Relaxed structures from a DFT study of O at the coincidence interface of Al(111) with Ti-terminated TiN(111)

They can include metastable forms and reference structures, such as a clean host or a free molecule. Learned potentials proposed many of the starting structures, and made any amorphous part.

A slab (Al76N36Ti48, net moment 7.2 μB), relaxed in r2SCAN with the first 37 atoms held:
160
Lattice="9.8873 2.4465 0 -7.0623 7.3394 0 0 0 34.39" pbc="T T F"
N 0.511 1.652 12.613
N 8.289 2.085 12.632
N -2.309 2.472 12.582
N 5.453 2.889 12.619
N 2.589 3.69 12.619
N -0.232 4.516 12.582
N -3.04 5.293 12.582
N 4.727 5.708 12.613
N -5.85 6.095 12.632
N 1.868 6.548 12.632
N -0.93 7.368 12.613
N -3.736 8.148 12.619
Ti 4.965 1.277 13.782
Ti 2.176 2.038 13.782
Ti -0.648 2.907 13.762
Ti 7.121 3.331 13.797
Ti -3.494 3.637 13.762
Ti 4.229 4.073 13.782
Ti 1.372 4.914 13.797
Ti -1.438 5.737 13.762
Ti -4.186 6.482 13.797
Ti 3.514 6.868 13.76
Ti -6.95 7.361 13.76
Ti 0.68 7.838 13.76
Al 3.79 2.463 16.039
Al 6.525 2.105 16.068
Al -1.913 2.465 16.087
Al 0.879 2.618 16.066
Al -0.423 4.862 16.087
Al 5.38 4.905 16.066
Al -3.244 4.954 16.087
Al 2.732 5.011 16.068
Al -1.952 7.204 16.066
Al -4.951 7.612 16.068
Al 9.144 2.446 16.217
Al 1.127 7.108 16.217
Al 3.923 7.62 16.217
Ti 0.026 0.019 6.501
Ti 4.969 1.243 6.5
Ti 2.145 2.056 6.499
Ti -0.68 2.872 6.5
Ti 7.086 3.281 6.501
Ti -3.507 3.688 6.5
Ti 4.261 4.095 6.5
Ti 1.438 4.91 6.5
Ti -1.387 5.728 6.5
Ti -4.211 6.543 6.501
Ti 3.556 6.949 6.501
Ti 0.73 7.766 6.501
N 1.674 0.423 7.645
N -1.15 1.24 7.643
N 6.617 1.651 7.645
N 3.792 2.464 7.646
N 0.967 3.279 7.644
N -1.858 4.095 7.641
N 5.91 4.502 7.644
N -4.685 4.909 7.642
N 3.083 5.318 7.645
N 0.26 6.136 7.642
N -2.565 6.95 7.644
N 2.379 8.172 7.643
Ti 3.32 0.832 8.864
Ti 0.499 1.647 8.862
Ti 8.267 2.056 8.863
Ti -2.327 2.462 8.86
Ti 5.44 2.871 8.864
Ti 2.614 3.687 8.864
Ti -0.21 4.505 8.86
Ti -3.038 5.317 8.86
Ti 4.731 5.723 8.862
Ti -5.861 6.131 8.863
Ti 1.906 6.543 8.863
Ti -0.918 7.36 8.862
N 0.03 0.014 10.134
N 4.969 1.244 10.135
N 2.146 2.053 10.135
N -0.677 2.871 10.124
N 7.091 3.282 10.13
N -3.509 3.683 10.124
N 4.257 4.093 10.135
N 1.432 4.912 10.13
N -1.39 5.729 10.124
N -4.213 6.536 10.13
N 3.55 6.945 10.134
N 0.73 7.77 10.134
Ti -1.145 1.236 11.402
Ti 6.62 1.659 11.4
Ti 3.791 2.463 11.402
Ti 0.969 3.274 11.397
Ti -1.86 4.093 11.384
Ti 5.904 4.499 11.397
Ti -4.692 4.904 11.402
Ti 3.071 5.315 11.4
Ti 0.258 6.141 11.402
Ti -2.565 6.952 11.397
Ti -5.383 7.753 11.4
Ti 2.378 8.171 11.406
Al -0.465 1.649 18.431
Al 5.182 1.635 18.424
Al 2.37 1.674 18.424
Al -1.86 4.097 18.422
Al 0.99 4.099 18.414
Al 3.808 4.093 18.427
Al 6.602 4.072 18.412
Al -0.442 6.525 18.432
Al -3.29 6.562 18.406
Al 5.209 6.557 18.43
Al 2.426 6.533 18.486
Al -6.115 6.588 18.482
Al 0.933 8.952 18.487
Al -0.454 3.289 20.713
Al 2.373 3.29 20.748
Al 5.191 3.284 20.741
Al 8.009 3.286 20.736
Al -4.685 5.739 20.737
Al -1.871 5.733 20.714
Al 0.96 5.725 20.734
Al 6.612 5.726 20.717
Al -3.287 8.184 20.741
Al 0.956 0.854 20.759
Al 3.802 5.725 20.761
Al -0.47 8.171 20.759
Al 2.372 8.179 20.766
Al -1.881 2.485 23.043
Al 0.942 2.488 23.049
Al -3.292 4.934 23.04
Al -0.467 4.925 23.009
Al -1.88 7.377 23.047
Al 0.955 7.37 23.044
Al 3.767 2.484 23.063
Al 6.595 2.482 23.065
Al 9.423 2.495 23.071
Al 2.352 4.921 23.054
Al 5.189 4.926 23.066
Al -4.693 7.376 23.064
Al 3.774 7.366 23.065
Al -1.883 4.129 25.319
Al -0.471 6.556 25.317
Al -0.49 1.696 25.375
Al 2.328 1.686 25.36
Al 5.181 1.66 25.36
Al 0.921 4.127 25.352
Al 3.766 4.116 25.366
Al 6.603 4.125 25.362
Al 2.353 6.541 25.375
Al -6.121 6.569 25.352
Al -3.279 6.569 25.375
Al 5.203 6.578 25.362
Al 0.947 8.989 25.359
Al -3.177 3.373 27.647
Al 2.251 3.37 27.648
Al -0.535 4.968 27.567
Al -0.479 8.043 27.646
Al 0.845 0.876 27.654
Al 7.965 3.23 27.669
Al 5.181 3.296 27.692
Al -4.676 5.831 27.655
Al 3.838 5.753 27.665
Al 2.387 8.122 27.66
Al -3.341 8.255 27.658

A slab (Al76N36OTi48, net moment 7.2 μB), relaxed in r2SCAN with the first 37 atoms held:
161
Lattice="9.8873 2.4465 0 -7.0623 7.3394 0 0 0 34.39" pbc="T T F"
N 0.51 1.651 12.613
N 8.289 2.085 12.632
N -2.309 2.472 12.582
N 5.453 2.889 12.619
N 2.589 3.69 12.619
N -0.232 4.516 12.582
N -3.04 5.293 12.582
N 4.727 5.708 12.613
N -5.85 6.095 12.632
N 1.868 6.548 12.632
N -0.93 7.368 12.613
N -3.735 8.148 12.619
Ti 4.965 1.277 13.782
Ti 2.176 2.038 13.782
Ti -0.648 2.907 13.762
Ti 7.121 3.331 13.797
Ti -3.494 3.637 13.762
Ti 4.229 4.073 13.782
Ti 1.372 4.914 13.797
Ti -1.438 5.737 13.762
Ti -4.186 6.482 13.797
Ti 3.514 6.868 13.76
Ti -6.95 7.361 13.76
Ti 0.68 7.838 13.76
Al 3.79 2.463 16.039
Al 6.525 2.105 16.068
Al -1.913 2.465 16.087
Al 0.879 2.618 16.066
Al -0.423 4.862 16.087
Al 5.38 4.905 16.066
Al -3.244 4.954 16.087
Al 2.732 5.011 16.068
Al -1.952 7.204 16.066
Al -4.95 7.612 16.068
Al 9.144 2.447 16.217
Al 1.126 7.108 16.217
Al 3.923 7.62 16.217
Ti 0.024 0.018 6.502
Ti 4.966 1.243 6.5
Ti 2.143 2.056 6.5
Ti -0.682 2.872 6.501
Ti 7.084 3.28 6.501
Ti -3.509 3.687 6.501
Ti 4.259 4.094 6.5
Ti 1.435 4.91 6.501
Ti -1.39 5.727 6.501
Ti -4.214 6.543 6.501
Ti 3.553 6.948 6.502
Ti 0.728 7.766 6.502
N 1.672 0.423 7.645
N -1.152 1.24 7.643
N 6.615 1.65 7.645
N 3.79 2.463 7.647
N 0.965 3.279 7.644
N -1.86 4.094 7.641
N 5.908 4.502 7.644
N -4.687 4.908 7.643
N 3.081 5.317 7.645
N 0.258 6.135 7.643
N -2.567 6.949 7.644
N 2.377 8.172 7.644
Ti 3.319 0.832 8.864
Ti 0.497 1.647 8.862
Ti 8.265 2.056 8.864
Ti -2.329 2.461 8.86
Ti 5.438 2.871 8.865
Ti 2.612 3.687 8.865
Ti -0.212 4.505 8.861
Ti -3.04 5.317 8.86
Ti 4.729 5.723 8.862
Ti -5.863 6.13 8.863
Ti 1.904 6.543 8.864
Ti -0.92 7.359 8.862
N 0.029 0.014 10.134
N 4.968 1.244 10.135
N 2.145 2.052 10.135
N -0.679 2.871 10.125
N 7.089 3.282 10.13
N -3.51 3.683 10.125
N 4.256 4.093 10.135
N 1.431 4.912 10.131
N -1.391 5.729 10.125
N -4.214 6.536 10.131
N 3.549 6.945 10.134
N 0.729 7.77 10.134
Ti -1.146 1.236 11.402
Ti 6.62 1.66 11.4
Ti 3.79 2.462 11.402
Ti 0.968 3.274 11.398
Ti -1.861 4.093 11.385
Ti 5.903 4.5 11.397
Ti -4.693 4.903 11.402
Ti 3.07 5.315 11.401
Ti 0.258 6.142 11.403
Ti -2.565 6.953 11.397
Ti -5.383 7.752 11.4
Ti 2.378 8.172 11.406
Al -0.457 1.645 18.421
Al 5.189 1.641 18.425
Al 2.375 1.684 18.421
Al -1.862 4.1 18.41
Al 1 4.108 18.404
Al 3.819 4.1 18.426
Al 6.611 4.075 18.414
Al -0.437 6.537 18.421
Al -3.3 6.572 18.395
Al 5.217 6.561 18.431
Al 2.44 6.549 18.471
Al -6.114 6.594 18.485
Al 0.933 8.958 18.484
Al -0.454 3.283 20.676
Al 5.196 3.287 20.746
Al 8.005 3.288 20.735
Al -4.681 5.743 20.734
Al 0.977 5.747 20.708
Al 6.615 5.736 20.723
Al -1.891 5.751 20.674
Al -3.278 8.195 20.743
Al 0.959 0.87 20.754
Al 2.37 3.305 20.753
Al 3.799 5.729 20.758
Al -0.465 8.173 20.772
Al 2.366 8.179 20.759
Al -0.466 4.936 22.865
Al -4.688 7.393 23.037
Al -1.867 2.512 23.051
Al 0.936 2.524 23.068
Al 3.773 2.491 23.07
Al 6.609 2.489 23.071
Al 9.436 2.507 23.056
Al -3.268 4.936 23.052
Al 2.331 4.939 23.098
Al 5.194 4.938 23.063
Al -1.849 7.36 23.069
Al 0.939 7.362 23.101
Al 3.778 7.386 23.054
Al -0.464 1.642 25.339
Al -6.102 6.597 25.349
Al -3.342 6.599 25.301
Al 2.361 1.703 25.36
Al 5.176 1.674 25.367
Al -2.049 4.035 25.39
Al 1.008 4.101 25.447
Al 3.772 4.135 25.357
Al 6.583 4.091 25.359
Al 2.388 6.597 25.4
Al 5.162 6.574 25.351
Al 0.967 9.045 25.378
Al -0.456 6.679 25.47
O -0.568 4.91 25.871
Al 0.946 1.006 27.64
Al -4.549 5.813 27.639
Al -3.239 8.193 27.647
Al 5.166 3.304 27.659
Al 8.045 3.339 27.665
Al 2.406 3.384 27.708
Al 6.595 5.683 27.705
Al 3.936 5.826 27.689
Al -0.372 8.245 27.729
Al 2.566 8.328 27.707
Al 1.269 5.967 27.842

A slab (Al76N36OTi48, net moment 7.2 μB), relaxed in r2SCAN with the first 37 atoms held:
161
Lattice="9.8873 2.4465 0 -7.0623 7.3394 0 0 0 34.39" pbc="T T F"
N 0.51 1.651 12.613
N 8.289 2.085 12.632
N -2.309 2.472 12.582
N 5.453 2.889 12.619
N 2.589 3.69 12.619
N -0.232 4.516 12.582
N -3.04 5.293 12.582
N 4.727 5.708 12.613
N -5.85 6.095 12.632
N 1.868 6.548 12.632
N -0.93 7.368 12.613
N -3.735 8.148 12.619
Ti 4.965 1.277 13.782
Ti 2.176 2.038 13.782
Ti -0.648 2.907 13.762
Ti 7.121 3.331 13.797
Ti -3.494 3.637 13.762
Ti 4.229 4.073 13.782
Ti 1.372 4.914 13.797
Ti -1.438 5.737 13.762
Ti -4.186 6.482 13.797
Ti 3.514 6.868 13.76
Ti -6.95 7.361 13.76
Ti 0.68 7.838 13.76
Al 3.79 2.463 16.039
Al 6.525 2.105 16.068
Al -1.913 2.465 16.087
Al 0.879 2.618 16.066
Al -0.423 4.862 16.087
Al 5.38 4.905 16.066
Al -3.244 4.954 16.087
Al 2.732 5.011 16.068
Al -1.952 7.204 16.066
Al -4.95 7.612 16.068
Al 9.144 2.447 16.217
Al 1.126 7.108 16.217
Al 3.923 7.62 16.217
Ti 0.024 0.018 6.502
Ti 4.966 1.243 6.5
Ti 2.143 2.056 6.5
Ti -0.682 2.871 6.501
Ti 7.084 3.28 6.501
Ti -3.509 3.687 6.501
Ti 4.259 4.094 6.5
Ti 1.436 4.909 6.502
Ti -1.39 5.728 6.501
Ti -4.214 6.543 6.502
Ti 3.553 6.948 6.502
Ti 0.728 7.766 6.503
N 1.673 0.423 7.646
N -1.152 1.24 7.643
N 6.616 1.65 7.645
N 3.79 2.463 7.647
N 0.965 3.279 7.644
N -1.86 4.094 7.642
N 5.908 4.502 7.644
N -4.687 4.908 7.643
N 3.081 5.317 7.645
N 0.258 6.135 7.643
N -2.567 6.949 7.644
N 2.377 8.172 7.644
Ti 3.319 0.832 8.865
Ti 0.497 1.647 8.862
Ti 8.265 2.056 8.863
Ti -2.329 2.462 8.861
Ti 5.438 2.871 8.865
Ti 2.612 3.687 8.865
Ti -0.212 4.505 8.861
Ti -3.04 5.316 8.86
Ti 4.729 5.723 8.862
Ti -5.863 6.13 8.864
Ti 1.904 6.543 8.864
Ti -0.919 7.359 8.862
N 0.029 0.014 10.134
N 4.968 1.245 10.135
N 2.145 2.052 10.135
N -0.679 2.871 10.125
N 7.089 3.282 10.13
N -3.511 3.683 10.125
N 4.256 4.093 10.135
N 1.431 4.911 10.131
N -1.392 5.729 10.125
N -4.214 6.536 10.131
N 3.549 6.945 10.134
N 0.729 7.77 10.134
Ti -1.146 1.235 11.402
Ti 6.62 1.66 11.4
Ti 3.79 2.462 11.402
Ti 0.968 3.274 11.398
Ti -1.86 4.094 11.385
Ti 5.903 4.5 11.397
Ti -4.692 4.903 11.402
Ti 3.07 5.315 11.4
Ti 0.258 6.141 11.403
Ti -2.565 6.952 11.397
Ti -5.383 7.752 11.401
Ti 2.377 8.171 11.407
Al -0.467 1.644 18.436
Al 5.183 1.624 18.419
Al 2.374 1.656 18.423
Al -1.863 4.084 18.421
Al 0.989 4.084 18.414
Al 3.814 4.074 18.424
Al 6.601 4.06 18.412
Al -3.293 6.545 18.412
Al -0.443 6.516 18.421
Al 5.209 6.543 18.428
Al 2.425 6.522 18.482
Al -6.113 6.578 18.491
Al 0.936 8.942 18.476
Al -0.452 3.268 20.734
Al 2.374 3.286 20.741
Al 5.193 3.259 20.748
Al 8.006 3.264 20.735
Al -4.686 5.719 20.747
Al -1.868 5.706 20.711
Al 0.957 5.706 20.729
Al 3.801 5.707 20.749
Al 6.611 5.704 20.711
Al -0.461 8.149 20.747
Al -3.269 8.155 20.74
Al 0.939 0.82 20.755
Al 2.372 8.15 20.754
Al -1.877 2.447 23.048
Al 9.409 2.44 23.048
Al 0.89 2.478 23.078
Al 3.835 2.488 23.077
Al 6.611 2.47 23.069
Al -3.281 4.882 23.052
Al -0.478 4.893 23.065
Al 2.362 4.914 23.057
Al 5.2 4.9 23.056
Al -4.68 7.272 23.08
Al -1.852 7.334 23.058
Al 0.95 7.335 23.057
Al 3.792 7.32 23.067
O 2.366 1.634 23.675
Al -0.459 1.617 25.383
Al 5.212 1.637 25.366
Al -1.912 4.085 25.393
Al 0.931 4.087 25.375
Al 3.77 4.098 25.384
Al 6.639 4.11 25.389
Al -6.108 6.496 25.376
Al -3.266 6.525 25.384
Al -0.435 6.495 25.368
Al 5.209 6.482 25.391
Al 2.375 6.558 25.367
Al 0.917 8.96 25.365
Al 0.971 0.786 27.607
Al 2.328 3.258 27.611
Al -3.278 8.18 27.609
Al -0.47 3.262 27.683
Al 5.194 3.267 27.678
Al 8.008 3.272 27.688
Al -4.7 5.694 27.677
Al -1.887 5.692 27.693
Al 1.015 5.72 27.7
Al 3.797 5.707 27.689
Al -0.479 8.102 27.698
Al 2.325 8.192 27.697

A slab (Al76N36Ti48, net moment 7.2 μB), relaxed in r2SCAN with the first 37 atoms held:
160
Lattice="9.8873 2.4465 0 -7.0623 7.3394 0 0 0 34.39" pbc="T T F"
N 0.511 1.652 12.613
N 8.289 2.085 12.632
N -2.309 2.472 12.582
N 5.453 2.889 12.619
N 2.589 3.69 12.619
N -0.232 4.516 12.582
N -3.04 5.293 12.582
N 4.727 5.708 12.613
N -5.85 6.095 12.632
N 1.868 6.548 12.632
N -0.93 7.368 12.613
N -3.736 8.148 12.619
Ti 4.965 1.277 13.782
Ti 2.176 2.038 13.782
Ti -0.648 2.907 13.762
Ti 7.121 3.331 13.797
Ti -3.494 3.637 13.762
Ti 4.229 4.073 13.782
Ti 1.372 4.914 13.797
Ti -1.438 5.737 13.762
Ti -4.186 6.482 13.797
Ti 3.514 6.868 13.76
Ti -6.95 7.361 13.76
Ti 0.68 7.838 13.76
Al 3.79 2.463 16.039
Al 6.525 2.105 16.068
Al -1.913 2.465 16.087
Al 0.879 2.618 16.066
Al -0.423 4.862 16.087
Al 5.38 4.905 16.066
Al -3.244 4.954 16.087
Al 2.732 5.011 16.068
Al -1.952 7.204 16.066
Al -4.951 7.612 16.068
Al 9.144 2.446 16.217
Al 1.127 7.108 16.217
Al 3.923 7.62 16.217
Ti 0.025 0.018 6.502
Ti 4.967 1.243 6.5
Ti 2.144 2.056 6.5
Ti -0.681 2.872 6.501
Ti 7.085 3.281 6.502
Ti -3.509 3.687 6.501
Ti 4.26 4.095 6.5
Ti 1.437 4.91 6.501
Ti -1.389 5.728 6.501
Ti -4.213 6.543 6.502
Ti 3.554 6.949 6.502
Ti 0.729 7.766 6.502
N 1.673 0.423 7.645
N -1.151 1.24 7.643
N 6.616 1.651 7.645
N 3.79 2.464 7.647
N 0.966 3.279 7.644
N -1.86 4.095 7.641
N 5.909 4.502 7.644
N -4.686 4.909 7.643
N 3.082 5.318 7.645
N 0.259 6.136 7.643
N -2.566 6.95 7.644
N 2.378 8.172 7.644
Ti 3.319 0.832 8.864
Ti 0.498 1.647 8.862
Ti 8.266 2.057 8.864
Ti -2.328 2.462 8.861
Ti 5.439 2.871 8.865
Ti 2.613 3.687 8.865
Ti -0.211 4.505 8.86
Ti -3.039 5.317 8.86
Ti 4.73 5.723 8.862
Ti -5.862 6.13 8.863
Ti 1.905 6.543 8.864
Ti -0.919 7.36 8.862
N 0.029 0.014 10.134
N 4.968 1.244 10.135
N 2.146 2.052 10.135
N -0.678 2.871 10.124
N 7.09 3.282 10.131
N -3.51 3.683 10.125
N 4.257 4.093 10.135
N 1.431 4.912 10.131
N -1.391 5.729 10.125
N -4.213 6.536 10.131
N 3.55 6.945 10.134
N 0.729 7.77 10.134
Ti -1.145 1.236 11.402
Ti 6.62 1.659 11.4
Ti 3.79 2.462 11.402
Ti 0.969 3.274 11.397
Ti -1.86 4.093 11.385
Ti 5.904 4.5 11.398
Ti -4.692 4.903 11.402
Ti 3.07 5.315 11.4
Ti 0.258 6.141 11.402
Ti -2.565 6.952 11.397
Ti -5.383 7.753 11.4
Ti 2.378 8.171 11.406
Al -0.466 1.647 18.429
Al 5.18 1.633 18.422
Al 2.368 1.668 18.423
Al -1.868 4.094 18.42
Al 0.983 4.1 18.416
Al 3.801 4.086 18.428
Al 6.599 4.069 18.412
Al -0.446 6.527 18.432
Al -3.294 6.562 18.409
Al 5.202 6.555 18.431
Al 2.419 6.534 18.489
Al -6.117 6.586 18.484
Al 0.929 8.953 18.487
Al -0.46 3.286 20.723
Al 2.367 3.286 20.745
Al 5.185 3.278 20.739
Al 8.007 3.286 20.736
Al -4.692 5.733 20.736
Al -1.883 5.729 20.712
Al 0.949 5.725 20.747
Al 6.603 5.724 20.716
Al -3.292 8.18 20.733
Al -0.474 8.168 20.746
Al 0.95 0.854 20.759
Al 3.789 5.725 20.76
Al 2.369 8.175 20.773
Al 3.764 2.477 23.05
Al 6.596 2.48 23.046
Al -3.301 4.924 23.045
Al -0.481 4.928 23.045
Al -4.71 7.377 23.046
Al -1.887 7.37 23.016
Al -1.883 2.486 23.065
Al 0.948 2.481 23.064
Al 9.416 2.477 23.066
Al 2.346 4.921 23.06
Al 5.18 4.918 23.065
Al 0.929 7.363 23.054
Al 3.769 7.367 23.065
Al 5.176 1.658 25.321
Al -3.306 6.565 25.324
Al -0.476 1.676 25.356
Al 2.366 1.677 25.374
Al -1.911 4.13 25.371
Al 0.908 4.128 25.362
Al 3.767 4.104 25.361
Al 6.596 4.093 25.362
Al -6.112 6.58 25.362
Al -0.501 6.561 25.351
Al 2.343 6.556 25.366
Al 5.182 6.563 25.363
Al 0.93 8.984 25.373
Al 5.163 3.159 27.645
Al 0.838 5.804 27.649
Al -1.96 7.411 27.567
Al 0.98 0.931 27.653
Al 8.027 3.218 27.659
Al -0.576 3.309 27.657
Al 2.309 3.355 27.658
Al 3.76 5.74 27.694
Al 6.543 5.681 27.677
Al -4.61 5.817 27.651
Al 2.411 8.199 27.669

A slab (Al76N36Ti48, net moment 7.2 μB), relaxed in r2SCAN with the first 37 atoms held:
160
Lattice="9.8873 2.4465 0 -7.0623 7.3394 0 0 0 34.39" pbc="T T F"
N 0.51 1.651 12.613
N 8.289 2.085 12.632
N -2.309 2.472 12.582
N 5.453 2.889 12.619
N 2.589 3.69 12.619
N -0.232 4.516 12.582
N -3.04 5.293 12.582
N 4.727 5.708 12.613
N -5.85 6.095 12.632
N 1.868 6.548 12.632
N -0.93 7.368 12.613
N -3.735 8.148 12.619
Ti 4.965 1.277 13.782
Ti 2.176 2.038 13.782
Ti -0.648 2.907 13.762
Ti 7.121 3.331 13.797
Ti -3.494 3.637 13.762
Ti 4.229 4.073 13.782
Ti 1.372 4.914 13.797
Ti -1.438 5.737 13.762
Ti -4.186 6.482 13.797
Ti 3.514 6.868 13.76
Ti -6.95 7.361 13.76
Ti 0.68 7.838 13.76
Al 3.79 2.463 16.039
Al 6.525 2.105 16.068
Al -1.913 2.465 16.087
Al 0.879 2.618 16.066
Al -0.423 4.862 16.087
Al 5.38 4.905 16.066
Al -3.244 4.954 16.087
Al 2.732 5.011 16.068
Al -1.952 7.204 16.066
Al -4.95 7.612 16.068
Al 9.144 2.447 16.217
Al 1.126 7.108 16.217
Al 3.923 7.62 16.217
Ti 0.024 0.018 6.502
Ti 4.966 1.243 6.5
Ti 2.143 2.056 6.5
Ti -0.682 2.871 6.501
Ti 7.084 3.28 6.501
Ti -3.509 3.687 6.501
Ti 4.259 4.094 6.5
Ti 1.436 4.909 6.502
Ti -1.39 5.728 6.501
Ti -4.214 6.543 6.502
Ti 3.553 6.948 6.503
Ti 0.728 7.766 6.503
N 1.673 0.423 7.646
N -1.152 1.24 7.643
N 6.616 1.65 7.645
N 3.79 2.463 7.647
N 0.965 3.279 7.644
N -1.86 4.094 7.641
N 5.908 4.501 7.644
N -4.687 4.908 7.643
N 3.081 5.317 7.645
N 0.258 6.135 7.643
N -2.567 6.949 7.644
N 2.377 8.172 7.644
Ti 3.319 0.832 8.865
Ti 0.497 1.647 8.862
Ti 8.265 2.056 8.864
Ti -2.329 2.462 8.86
Ti 5.438 2.871 8.865
Ti 2.612 3.687 8.865
Ti -0.212 4.505 8.86
Ti -3.04 5.317 8.86
Ti 4.729 5.723 8.862
Ti -5.863 6.13 8.864
Ti 1.904 6.543 8.864
Ti -0.919 7.359 8.862
N 0.029 0.014 10.134
N 4.968 1.244 10.135
N 2.145 2.052 10.135
N -0.679 2.871 10.125
N 7.089 3.282 10.131
N -3.51 3.683 10.125
N 4.256 4.093 10.135
N 1.431 4.911 10.131
N -1.391 5.729 10.125
N -4.214 6.536 10.131
N 3.549 6.945 10.134
N 0.729 7.77 10.134
Ti -1.146 1.236 11.402
Ti 6.62 1.66 11.4
Ti 3.79 2.462 11.402
Ti 0.968 3.274 11.398
Ti -1.86 4.094 11.385
Ti 5.904 4.5 11.397
Ti -4.692 4.903 11.403
Ti 3.07 5.315 11.4
Ti 0.258 6.141 11.403
Ti -2.565 6.953 11.397
Ti -5.383 7.752 11.401
Ti 2.377 8.171 11.406
Al 5.179 1.631 18.42
Al -0.465 1.651 18.437
Al 2.369 1.668 18.419
Al -1.86 4.094 18.422
Al 0.992 4.095 18.411
Al 3.807 4.085 18.423
Al 6.599 4.068 18.419
Al -0.445 6.528 18.425
Al -3.298 6.558 18.409
Al 5.204 6.556 18.435
Al 2.424 6.532 18.486
Al -6.112 6.588 18.487
Al 0.935 8.953 18.485
Al -0.449 3.283 20.734
Al 2.371 3.286 20.744
Al 5.181 3.269 20.748
Al 8.007 3.282 20.739
Al -4.691 5.743 20.745
Al -1.876 5.727 20.714
Al 0.953 5.717 20.734
Al 6.607 5.723 20.716
Al -3.289 8.178 20.738
Al -0.48 8.166 20.748
Al 0.95 0.849 20.755
Al 3.794 5.722 20.756
Al 2.37 8.173 20.759
Al -1.876 2.47 23.04
Al 9.417 2.476 23.045
Al -3.29 4.919 23.039
Al -0.473 4.908 23.049
Al 5.181 4.913 23.046
Al 0.939 7.362 23.039
Al 0.969 2.458 23.078
Al 3.741 2.463 23.078
Al 6.584 2.488 23.057
Al 2.357 4.914 23.053
Al -4.7 7.394 23.076
Al -1.885 7.364 23.054
Al 3.784 7.362 23.052
Al -0.426 1.653 25.34
Al 5.146 1.656 25.329
Al 0.95 4.078 25.335
Al 3.735 4.078 25.34
Al -0.459 6.523 25.344
Al -6.106 6.575 25.335
Al -3.314 6.591 25.343
Al 2.367 6.579 25.342
Al 0.904 8.996 25.34
Al -1.917 4.111 25.369
Al 6.617 4.135 25.365
Al 5.197 6.52 25.369
Al 0.946 0.825 27.6
Al -0.481 3.289 27.64
Al 2.317 3.288 27.603
Al 5.17 3.292 27.636
Al 7.988 3.304 27.643
Al -4.717 5.738 27.636
Al 3.78 5.738 27.644
Al -3.297 8.207 27.602
Al -1.897 5.722 27.653
Al 0.993 5.749 27.66
Al -0.499 8.134 27.663
Al 2.309 8.224 27.658
